Relaxed point defects in YRh4Ge6 (I-42m)

Each is one defect in a periodic cell, named by the atoms that it adds and removes. Nearby atoms may have rearranged, and its site needn't be the most stable one. Unless it was free, the lattice is the bulk crystal's, which may come from another functional.

One interstitial Be atom (BeGe36Rh24Y6), relaxed in r2SCAN with the lattice free:
67
Lattice="6.546 6.5458 0 6.5481 -6.548 0 -3.273 -3.2729 -13.4813" pbc="T T T"
Ge 6.559 -3.289 -13.479
Ge 3.285 -0.015 -13.395
Ge 0.012 -3.288 -13.333
Rh 5.357 -5.371 -12.689
Rh 7.76 -1.207 -12.689
Rh 1.218 -1.183 -12.611
Rh 5.351 1.153 -12.611
Ge 1.158 -5.421 -11.773
Ge -1.135 -1.154 -11.773
Ge 7.675 -5.406 -11.734
Ge 5.442 -1.172 -11.734
Ge 4.401 -4.418 -10.752
Ge 8.717 -2.159 -10.752
Ge 2.17 -2.166 -10.71
Ge 4.399 2.137 -10.71
Rh 2.087 -4.485 -9.788
Rh -2.064 -2.09 -9.788
Rh 4.477 -2.112 -9.778
Rh 2.092 2.082 -9.778
Ge 3.286 -6.562 -9.008
Ge 0.012 -3.288 -8.99
Ge 6.559 -3.289 -8.995
Y 0.026 -0.018 -8.991
Ge 3.285 -0.015 -8.972
Y 6.543 -0.012 -8.991
Rh 4.469 -4.494 -8.219
Rh 2.093 -2.103 -8.18
Rh 8.649 -2.084 -8.219
Rh 4.476 2.073 -8.18
Ge 4.409 -2.189 -7.26
Ge 2.16 2.159 -7.26
Ge 2.159 -4.417 -7.243
Ge 4.411 4.387 -7.243
Ge 5.404 -5.449 -6.255
Ge 7.713 -1.129 -6.255
Ge 1.155 -1.164 -6.202
Ge 5.414 1.134 -6.202
Rh 7.726 -5.354 -5.368
Rh 5.391 -1.223 -5.368
Rh -1.181 -1.214 -5.297
Rh 7.75 1.185 -5.297
Ge 6.559 -3.289 -4.586
Ge 3.285 -0.015 -4.65
Y 3.278 -3.284 -4.459
Ge 9.832 -0.016 -4.506
Y 3.291 3.254 -4.459
Ge 6.558 3.258 -4.453
Rh 5.339 -5.365 -3.707
Rh 7.779 -1.213 -3.707
Rh 1.239 -1.195 -3.603
Rh 5.33 1.165 -3.603
Ge 7.64 -5.346 -2.846
Ge 5.477 -1.231 -2.846
Ge 7.689 1.11 -2.763
Ge 5.426 5.406 -2.763
Be 3.285 -0.015 -2.252
Ge 4.411 -4.418 -1.741
Ge 2.07 -2.203 -1.652
Ge 8.706 -2.159 -1.741
Ge 4.5 2.173 -1.652
Rh 4.468 -2.06 -0.895
Rh 2.101 2.03 -0.895
Rh 8.636 2.04 -0.798
Rh 4.479 4.476 -0.798
Ge 6.559 -3.289 -0.05
Y 0.016 -0.014 -0.042
Y 6.553 -0.016 -0.042
